Computed properties of Mg2AgZn2Hg (C2/m)

Mg2AgZn2Hg was modelled from Mg2AuZn3 (R-3m; itself a constructed crystal) by replacing Au by Ag, then replacing 33.3% of the Zn by Hg in an ordered pattern.

How was it computed?
Structure relaxed by r2SCAN in our DFT code. Relaxed separately: the hybrid HSE06 (our DFT code), PBEsol (our DFT code) and the machine-learned potential PET-MAD-S 1.6.

Computing times, on virtual CPUs of a shared AMD EPYC server
Method | k-points | One run
r2SCAN (our DFT code) | 9×9×9 | 1.9 min on 1 CPU
r2SCAN (VASP) | 9×9×9 | not given
PBEsol (our DFT code) | 9×9×9 | 74 s on 1 CPU
rSCAN (VASP) | 9×9×9 | not given
HSE06 (our DFT code) | 7×7×7 | 73 s on 6 CPUs
HSEsol (our DFT code) | 7×7×7 | 78 s on 4 CPUs
PET-MAD-S 1.6 | n/a | under 1 s on 1 CPU
One run is the wall time to compute the 6-atom cell from scratch, at fixed geometry with those k-points, plus any analysis of its bands, orbitals and charges, which differs between methods.

HSE06 tends to make a metal's bands too wide and its moments too large, so a GGA is often nearer to measurement. The density of states is a broadened average over interpolated bands, and can be 20% or more from the value at the Fermi level itself.

Where are the atoms?
The crystal is monoclinic (C2/m). Its primitive cell in fractional coordinates:
a, b, c = 5.306, 5.306, 5.573 Å; α, β, γ = 59.71°, 59.71°, 58.41°
Mg 0.3794 0.3794 0.3658
Mg 0.6206 0.6206 0.6342
Hg 0 0 0.5
Zn 0.5 0 0
Zn 0 0.5 0
Ag 0 0 0

What does the calculation predict?
Property | r2SCAN | HSE06 | PBEsol | PET-MAD-S 1.6
Formation energy (eV/atom) | −0.105 | −0.135 | −0.146 | −0.124
Volume per atom (Å³) | 18.18 | 18.63 | 17.92 | 18.03
Bulk modulus (GPa) | n/a | 68 | 76 | 71
Density of states within 0.4 eV of E_F (states/eV per atom) | 0.26 | 0.23 | 0.27 | n/a
Shear modulus (GPa) | n/a | n/a | 36 | 28
Debye temperature from elasticity (K) | n/a | n/a | 276 | 247

It has no band gap in r2SCAN. It has none in HSE06 or HSEsol either.

What is known of its stability?
At 0 K, r2SCAN finds a vibration that is very soft or unstable, though local-orbital PBEsol in the program SIESTA finds no imaginary vibration at the zone centre.